Relaxed crystal structures

NaTa2Nb2O6 (P4/mmm), relaxed in r2SCAN+rVV10:
{"group": "P4/mmm", "cell": {"a": 4.109, "c": 8.152}, "sites": [["Na", "1a", 0, 0, 0], ["Ta", "2h", 0.5, 0.5, 0.2407], ["Nb", "2e", 0, 0.5, 0.5], ["O", "1b", 0, 0, 0.5], ["O", "1c", 0.5, 0.5, 0], ["O", "4i", 0, 0.5, 0.2375]]}

Ca2TaNbN4 (R-3m), relaxed in r2SCAN+rVV10:
{"group": "R-3m", "cell": {"a": 3.16, "c": 33.215}, "sites": [["Ta", "3a", 0, 0, 0], ["Nb", "3b", 0, 0, 0.5], ["Ca", "6c", 0, 0, 0.2495], ["N", "6c", 0, 0, 0.1306], ["N", "6c", 0, 0, 0.3686]]}

TaNbN2Cl2 (Pmmn), relaxed in r2SCAN+rVV10:
{"group": "Pmmn", "origin": 1, "cell": {"a": 4.245, "b": 3.345, "c": 14.679}, "sites": [["Ta", "2b", 0, 0.5, 0.0399], ["Nb", "2b", 0, 0.5, 0.5395], ["N", "2a", 0, 0, 0.9585], ["N", "2a", 0, 0, 0.4588], ["Cl", "2a", 0, 0, 0.1696], ["Cl", "2a", 0, 0, 0.6709]]}

TaNbN2Cl2 (P21/m), relaxed in r2SCAN+rVV10:
{"group": "P2_1/m", "cell": {"a": 8.474, "b": 3.292, "c": 7.495, "beta": 90.88}, "sites": [["Nb", "2e", 0.112, 0.25, 0.0872], ["Ta", "2e", 0.64, 0.25, 0.0901], ["N", "2e", 0.379, 0.25, 0.0623], ["N", "2e", 0.8704, 0.25, 0.1042], ["Cl", "2e", 0.867, 0.25, 0.662], ["Cl", "2e", 0.3851, 0.25, 0.6558]]}

TaNbN2I2 (Pmm2), relaxed in r2SCAN+rVV10:
{"group": "Pmm2", "cell": {"a": 4.227, "b": 3.563, "c": 8.724}, "sites": [["Ta", "1b", 0, 0.5, 0.06], ["Nb", "1c", 0.5, 0, 0.9379], ["N", "1a", 0, 0, 0.9383], ["N", "1d", 0.5, 0.5, 0.064], ["I", "1a", 0, 0, 0.3212], ["I", "1d", 0.5, 0.5, 0.6756]]}

TaNbN2Br2 (Pmm2), relaxed in r2SCAN+rVV10:
{"group": "Pmm2", "cell": {"a": 4.241, "b": 3.423, "c": 7.943}, "sites": [["Ta", "1b", 0, 0.5, 0.0695], ["Nb", "1c", 0.5, 0, 0.9275], ["N", "1a", 0, 0, 0.9277], ["N", "1d", 0.5, 0.5, 0.0738], ["Br", "1a", 0, 0, 0.3304], ["Br", "1d", 0.5, 0.5, 0.6654]]}

TaNbN2Cl2 (Pmm2), relaxed in r2SCAN+rVV10:
{"group": "Pmm2", "cell": {"a": 4.243, "b": 3.346, "c": 7.35}, "sites": [["Ta", "1b", 0, 0.5, 0.078], ["Nb", "1c", 0.5, 0, 0.9186], ["N", "1a", 0, 0, 0.9185], ["N", "1d", 0.5, 0.5, 0.0828], ["Cl", "1a", 0, 0, 0.338], ["Cl", "1d", 0.5, 0.5, 0.6573]]}

TaNbN2F2 (Pmm2), relaxed in r2SCAN:
{"group": "Pmm2", "cell": {"a": 4.168, "b": 3.165, "c": 5.955}, "sites": [["Ta", "1b", 0, 0.5, 0.115], ["Nb", "1c", 0.5, 0, 0.8886], ["N", "1a", 0, 0, 0.8869], ["N", "1d", 0.5, 0.5, 0.1249], ["F", "1a", 0, 0, 0.3509], ["F", "1d", 0.5, 0.5, 0.651]]}

TaNbCCl2 (R3m), relaxed in r2SCAN+rVV10:
{"group": "R3m", "cell": {"a": 3.135, "c": 27.764}, "sites": [["Ta", "3a", 0, 0, 0.7109], ["Nb", "3a", 0, 0, 0.2839], ["C", "3a", 0, 0, -0.0016], ["Cl", "3a", 0, 0, 0.1089], ["Cl", "3a", 0, 0, 0.8862]]}

TaNbCCl2 (P3m1), relaxed in r2SCAN+rVV10:
{"group": "P3m1", "cell": {"a": 3.37, "c": 8.608}, "sites": [["C", "1a", 0, 0, 0], ["Ta", "1b", "1/3", "2/3", 0.1119], ["Nb", "1c", "2/3", "1/3", 0.8794], ["Cl", "1c", "2/3", "1/3", 0.3198], ["Cl", "1b", "1/3", "2/3", 0.6714]]}

TaNbN2Cl2 (Pmm2), relaxed in r2SCAN:
{"group": "Pmm2", "cell": {"a": 4.255, "b": 3.352, "c": 7.766}, "sites": [["Ta", "1b", 0, 0.5, 0.0757], ["Nb", "1c", 0.5, 0, 0.925], ["N", "1a", 0, 0, 0.9258], ["N", "1d", 0.5, 0.5, 0.0795], ["Cl", "1a", 0, 0, 0.3228], ["Cl", "1d", 0.5, 0.5, 0.6767]]}
